Crystal record: CuSiF6 (P-1)

CuSiF6 was derived from CuGeF6 (P-1; itself a constructed crystal) by replacing Ge by Si.

We optimised the atoms and lattice with plane-wave r2SCAN in VASP, keeping the symmetry. For comparison we relaxed it with the hybrid HSE06 (VASP) and PBEsol (VASP).

Computing times, on virtual CPUs of a shared Intel Xeon server
Method | k-points | One run
r2SCAN (VASP) | 6×7×6 | not given
r2SCAN (GPAW) | 6×7×6 | 5.4 min on 8 CPUs
PBEsol (VASP) | 6×7×6 | not given
HSE06 (VASP) | 3×3×3 | not given
PBE0-1/3 (VASP) | 3×4×3 | not given
PBEsol+DMFT (w2dynamics) | 8×8×8 | not given
One run is the wall time to compute the 8-atom cell from scratch, at fixed geometry with those k-points, plus any analysis of its bands, orbitals and charges, which differs between methods. Semilocal runs correct the energies, forces and stresses of HSE06 (VASP) for a coarse k-mesh, and a single run's time leaves them out. DMFT's k-points and times are for primitive cells, which can have fewer atoms, and one run covers its bands and all the iterations of its loop.

The HSE06 k-mesh is coarse, which can put its gap about 0.05 eV off. The spins were started parallel, and another order may lie lower.

The crystal is triclinic (P-1). Its primitive cell in POSCAR format:
CuSiF6
1.0
2.2549 -4.1499 -0.0064
4.8539 -0.0178 0.0099
2.2746 1.2056 4.3211
F Cu Si
6 1 1
Direct
0.1479 0.1246 0.2629
0.8521 0.8754 0.7371
0.2639 0.1292 0.7298
0.7361 0.8708 0.2702
0.4193 0.422 0.2855
0.5807 0.578 0.7145
0 0 0
0.5 0 0.5

Cu has 6 F at 1.93 to 2.21 Å; Si has 6 F at 1.66 to 1.72 Å.

Band gap (eV): r2SCAN gives 1.13, HSE06 gives 4.76, PBEsol gives 0.33
Formation energy (eV/atom): r2SCAN gives −2.794, HSE06 gives −2.748, PBEsol gives −2.514
Spin moment per atom (μB): r2SCAN gives 0.12, HSE06 gives 0.12, PBEsol gives 0.12
Volume per atom (Å³): r2SCAN gives 10.84, HSE06 gives 11.60, PBEsol gives 11.09

In r2SCAN the valence edge is mainly Cu d; the conduction edge is mainly Cu d. PBE0-1/3 typically makes a semiconductor's gap 1.1 eV too wide. The hybrid PBE0-1/3 in the program VASP disagrees on the band gap, giving 7.42 eV. TASK in the program GPAW has no result, as it didn't converge within the allowed steps. Dynamical mean-field theory (PBEsol+DMFT in w2dynamics; U = 9.4 eV and J = 0.98 eV on Cu d; a static U of 12 eV on F p) describes the paramagnet at 600 K. Such results depend on U and J, and a gap is typically 0.6 eV off. The paramagnet is an insulator, whose states are 84% Cu d just below the gap and 96% just above. It has a gap of about 6.0 eV and unscreened d moments of up to 1.0 μB.

At 0 K, the machine-learned potential SevenNet-l3i5 finds no imaginary vibration in a supercell of 64 atoms.